Relaxed point defects in NbHf4C4N (C2/m)

Each is one defect in a periodic cell, named by the atoms that it adds and removes. Nearby atoms may have rearranged, and its site needn't be the most stable one. Unless it was free, the lattice is the bulk crystal's, which may come from another functional.

Cu in place of one Hf atom (C32CuHf31N8Nb8), relaxed in r2SCAN:
80
Lattice="3.8996 -6.4841 -6.9084 -3.8996 -6.4841 6.9084 -2.9573 0 -13.8193" pbc="T T T"
N -0.998 -6.484 -17.274
Hf -0.038 -6.484 -15.19
C -1.525 -8.105 -14.506
C -1.525 -4.863 -14.506
Nb -2.954 -9.74 -13.812
Nb -2.954 -3.228 -13.812
C 0.977 -6.484 -13.14
Hf -0.494 -8.109 -12.452
Hf -0.494 -4.859 -12.452
C -1.98 -9.739 -11.756
C -1.985 -6.484 -11.757
C -1.98 -3.23 -11.756
Hf -3.382 -11.378 -11.057
Hf -3.413 -8.114 -11.067
Hf 1.968 -6.484 -11.09
Hf -3.413 -4.854 -11.067
Hf -3.382 -1.59 -11.057
N -4.904 -9.723 -10.366
N 0.478 -8.094 -10.373
N 0.478 -4.874 -10.373
N -4.904 -3.245 -10.366
Hf -1 -9.779 -9.67
Hf -1.013 -6.484 -9.662
Hf -1 -3.19 -9.67
C -2.441 -8.106 -8.976
C 2.932 -6.484 -8.978
C -2.441 -4.862 -8.976
C -2.498 -11.297 -8.945
C -2.498 -1.672 -8.945
Hf -3.94 -9.72 -8.273
Hf 1.441 -8.11 -8.29
Hf -3.934 -6.484 -8.266
Hf 1.441 -4.859 -8.29
Hf -3.94 -3.248 -8.273
C -0.033 -9.737 -7.611
C -5.408 -8.107 -7.602
C -0.036 -6.484 -7.604
C -5.408 -4.862 -7.602
C -0.033 -3.231 -7.611
Nb -1.471 -11.361 -6.954
Nb -1.471 -1.607 -6.954
Nb -1.481 -8.11 -6.912
Nb 3.89 -6.484 -6.913
Nb -1.481 -4.858 -6.912
C -2.916 -9.723 -6.227
C 2.46 -8.105 -6.224
C -2.92 -6.484 -6.216
C 2.46 -4.863 -6.224
C -2.916 -3.246 -6.227
Hf 0.986 -9.728 -5.553
Hf 0.986 -3.24 -5.553
Hf -4.395 -8.083 -5.506
Hf 0.982 -6.484 -5.543
Hf -4.395 -4.885 -5.506
C -0.489 -11.357 -4.852
C -0.498 -8.106 -4.856
C -5.906 -6.484 -4.927
C -0.498 -4.863 -4.856
C -0.489 -1.611 -4.852
Hf -1.925 -9.737 -4.175
Hf -1.925 -3.231 -4.175
Hf -1.99 -6.484 -4.142
N -3.339 -8.2 -3.508
N -3.339 -4.768 -3.508
Hf 0.469 -11.35 -2.753
Hf 0.462 -8.11 -2.757
Hf 0.462 -4.858 -2.757
Hf 0.469 -1.619 -2.753
Cu -5.252 -6.484 -2.273
C -0.965 -9.73 -2.07
C -0.98 -6.484 -2.07
C -0.965 -3.238 -2.07
Hf -2.485 -8.093 -1.409
Hf -2.485 -4.875 -1.409
C -3.923 -6.484 -0.664
Nb -0.013 -6.484 -0.014
C -1.437 -8.107 0.679
C -1.437 -4.861 0.679
Hf -2.909 -6.484 1.357
N -1.946 -6.484 3.442

Cu in place of one Nb atom (C32CuHf32N8Nb7), relaxed in r2SCAN:
80
Lattice="3.8996 -6.4841 -6.9084 -3.8996 -6.4841 6.9084 -2.9573 0 -13.8193" pbc="T T T"
N -0.998 -6.489 -17.287
N -1.002 -3.248 -17.274
Hf -0.028 -6.49 -15.203
C -1.512 -8.1 -14.515
C -1.508 -4.879 -14.516
Cu -2.873 -12.518 -13.64
C 0.982 -6.489 -13.136
Hf -0.505 -8.11 -12.462
Hf -0.507 -4.861 -12.464
C -1.982 -9.727 -11.761
C -1.99 -6.485 -11.761
C -1.984 -3.242 -11.765
Hf -3.405 -11.368 -11.094
Hf -3.426 -8.111 -11.064
Hf 1.932 -6.487 -11.08
Hf -3.427 -4.857 -11.066
Hf -3.405 -1.598 -11.123
N 0.464 -8.111 -10.373
N -4.912 -6.49 -10.353
N 0.463 -4.864 -10.371
N -4.906 -3.246 -10.365
Hf -1.002 -9.73 -9.662
Hf -1.008 -6.488 -9.656
Hf -1.007 -3.239 -9.668
C 2.887 -6.49 -9.057
C -2.436 -11.354 -8.974
C -2.443 -8.108 -8.974
C -2.444 -4.867 -8.973
C -2.439 -1.624 -8.976
Hf -3.918 -9.753 -8.297
Hf -3.961 -6.496 -8.273
Hf 1.474 -4.884 -8.253
Hf -3.924 -3.233 -8.294
Hf 1.48 -8.097 -8.246
C -0.035 -9.732 -7.595
C -5.37 -8.19 -7.622
C -0.028 -6.488 -7.592
C -5.358 -4.799 -7.622
C -0.034 -3.246 -7.598
Nb -1.477 -11.359 -6.91
Nb -1.475 -8.117 -6.909
Nb -1.472 -4.864 -6.911
Nb -1.476 -1.621 -6.91
C -2.919 -9.731 -6.225
C 2.414 -8.19 -6.204
C -2.923 -6.488 -6.228
C 2.406 -4.798 -6.195
C -2.915 -3.243 -6.225
Hf -4.431 -8.099 -5.58
Hf -4.411 -4.873 -5.563
Hf 0.965 -9.755 -5.522
Hf 1.01 -6.497 -5.548
Hf 0.974 -3.232 -5.525
C -0.515 -1.624 -4.851
C -0.517 -11.356 -4.846
C -0.509 -8.111 -4.846
C -5.846 -6.482 -4.78
C -0.508 -4.867 -4.847
Hf -1.95 -9.735 -4.156
Hf -1.942 -6.49 -4.164
Hf -1.944 -3.238 -4.154
N -3.418 -8.111 -3.45
N -3.415 -4.863 -3.451
Hf 0.473 -8.117 -2.756
Hf -4.892 -6.485 -2.752
Hf 0.471 -4.858 -2.753
Hf 0.443 -11.387 -2.712
Hf 0.447 -1.595 -2.701
C -0.969 -9.733 -2.054
C -0.963 -6.487 -2.06
C -0.97 -3.244 -2.058
Hf -2.451 -8.112 -1.359
Hf -2.449 -4.861 -1.358
C -3.936 -6.489 -0.692
Nb 0.002 -9.74 -0.004
Nb 0.001 -6.475 -0.001
Nb 0.001 -3.208 -0.003
C -1.442 -8.098 0.694
C -1.447 -4.88 0.695
Hf -2.927 -6.489 1.382

Cu in place of one C atom (C31CuHf32N8Nb8), relaxed in r2SCAN:
80
Lattice="3.8996 -6.4841 -6.9084 -3.8996 -6.4841 6.9084 -2.9573 0 -13.8193" pbc="T T T"
Hf -0.016 -6.484 -15.176
C -1.515 -8.108 -14.509
C -1.515 -4.861 -14.509
Nb -2.953 -9.716 -13.812
Nb -2.953 -3.253 -13.812
C 0.968 -6.484 -13.121
Hf -0.512 -8.093 -12.439
Hf -0.512 -4.875 -12.439
C -1.983 -9.728 -11.756
C -1.983 -3.24 -11.756
C -1.981 -6.484 -11.749
Hf -3.442 -11.333 -11.069
Hf -3.396 -8.119 -11.07
Hf 1.973 -6.484 -11.091
Hf -3.396 -4.849 -11.07
Hf -3.442 -1.635 -11.069
N -4.901 -9.727 -10.367
N 0.468 -8.1 -10.361
N -4.901 -6.484 -10.353
N 0.468 -4.868 -10.361
N -4.901 -3.242 -10.367
Hf -1.011 -6.484 -9.662
Hf -1.012 -9.74 -9.648
Hf -1.012 -3.228 -9.648
C -2.461 -11.344 -8.986
C -2.449 -8.1 -8.973
C 2.928 -6.484 -8.976
C -2.449 -4.868 -8.973
C -2.461 -1.624 -8.986
Hf -3.95 -9.725 -8.288
Hf 1.435 -8.09 -8.274
Hf -3.937 -6.484 -8.279
Hf 1.435 -4.878 -8.274
Hf -3.95 -3.243 -8.288
C -0.034 -9.713 -7.601
C -5.413 -8.094 -7.602
C -0.035 -6.484 -7.6
C -5.413 -4.875 -7.602
C -0.034 -3.255 -7.601
Nb -1.586 -11.201 -6.857
Nb -1.47 -8.088 -6.919
Nb -6.851 -6.484 -6.908
Nb -1.47 -4.88 -6.919
Nb -1.586 -1.767 -6.857
C -2.941 -9.71 -6.214
C 2.46 -8.102 -6.222
C -2.924 -6.484 -6.225
C 2.46 -4.866 -6.222
C -2.941 -3.258 -6.214
Hf 0.973 -9.735 -5.55
Hf -4.399 -8.119 -5.562
Hf -4.399 -4.849 -5.562
Hf 0.973 -3.233 -5.55
Hf 0.975 -6.484 -5.544
C -5.898 -6.484 -4.863
C -0.504 -11.339 -4.832
C -0.5 -8.099 -4.849
C -0.5 -4.869 -4.849
C -0.504 -1.629 -4.832
Hf -1.942 -9.72 -4.157
Hf -1.942 -3.248 -4.157
Hf -1.945 -6.484 -4.149
N -3.428 -8.108 -3.466
N 1.952 -6.484 -3.463
N -3.428 -4.86 -3.466
Hf -4.963 -6.484 -2.904
Hf 0.479 -8.09 -2.762
Hf 0.479 -4.878 -2.762
Hf 0.454 -11.331 -2.736
Hf 0.454 -1.638 -2.736
C -0.964 -9.734 -2.065
C -0.961 -6.484 -2.073
C -0.964 -3.234 -2.065
Hf -2.36 -8.194 -1.408
Hf -2.36 -4.774 -1.408
Cu -3.994 -6.484 -0.651
Nb 0.001 -6.484 -0.004
C -1.433 -8.108 0.699
C -1.433 -4.86 0.699
Hf -2.824 -6.484 1.508

Cu in place of one N atom (C32CuHf32N7Nb8), relaxed in r2SCAN:
80
Lattice="3.8996 -6.4841 -6.9084 -3.8996 -6.4841 6.9084 -2.9573 0 -13.8193" pbc="T T T"
Nb 0.941 -6.484 -20.701
Hf 0.023 -6.484 -15.059
C -1.516 -8.103 -14.494
C -1.516 -4.865 -14.494
C 0.985 -6.484 -13.108
Hf -0.507 -8.114 -12.445
Hf -0.507 -4.854 -12.445
C -1.965 -9.707 -11.756
C -1.986 -6.484 -11.754
C -1.965 -3.261 -11.756
Hf -3.334 -11.24 -11.109
Hf -3.429 -8.087 -11.066
Hf 1.958 -6.484 -11.079
Hf -3.429 -4.882 -11.066
Hf -3.334 -1.728 -11.109
N 0.471 -8.096 -10.364
N 0.471 -4.872 -10.364
Hf -1.004 -9.715 -9.646
Hf -1.016 -6.484 -9.649
Hf -1.004 -3.254 -9.646
C -2.43 -11.332 -8.964
C -2.454 -8.099 -8.976
C 2.929 -6.484 -8.974
C -2.454 -4.869 -8.976
C -2.43 -1.636 -8.964
Hf -3.937 -9.734 -8.285
Hf 1.449 -8.114 -8.283
Hf -3.934 -6.484 -8.27
Hf 1.449 -4.854 -8.283
Hf -3.937 -3.234 -8.285
C -0.032 -9.725 -7.595
C -5.41 -8.103 -7.6
C -0.043 -6.484 -7.619
C -5.41 -4.866 -7.6
C -0.032 -3.243 -7.595
Nb -1.469 -11.337 -6.93
Nb -1.488 -8.115 -6.89
Nb -1.488 -4.853 -6.89
Nb -1.469 -1.631 -6.93
C -2.925 -9.728 -6.224
C 2.458 -8.103 -6.234
C -2.916 -6.484 -6.22
C 2.458 -4.865 -6.234
C -2.925 -3.241 -6.224
Hf 0.92 -6.484 -5.669
Hf 0.98 -9.718 -5.534
Hf -4.383 -8.1 -5.549
Hf -4.383 -4.868 -5.549
Hf 0.98 -3.25 -5.534
C -0.527 -8.12 -4.855
C -5.862 -6.484 -4.863
C -0.527 -4.848 -4.855
C -0.503 -11.353 -4.844
C -0.503 -1.615 -4.844
Hf -1.954 -9.738 -4.174
Hf -1.954 -3.231 -4.174
Hf -1.931 -6.484 -4.149
N -3.428 -8.106 -3.455
Cu 1.95 -6.484 -3.454
N -3.428 -4.862 -3.455
Hf 0.472 -11.366 -2.753
Hf -4.926 -6.484 -2.762
Hf 0.472 -1.603 -2.753
Hf 0.376 -8.212 -2.71
Hf 0.376 -4.756 -2.71
C -0.992 -9.745 -2.063
C -0.992 -3.223 -2.063
C -0.994 -6.484 -2.048
Hf -2.474 -8.1 -1.362
Hf -2.474 -4.868 -1.362
C -3.941 -6.484 -0.691
Nb 0 -9.726 0
Nb 0.002 -6.484 -0.027
Nb 0 -3.242 0
C -1.447 -8.103 0.689
C -1.447 -4.866 0.689
Hf -2.923 -6.484 1.359
N -1.95 -9.68 3.454
N -1.95 -6.484 3.454
N -1.95 -3.288 3.454
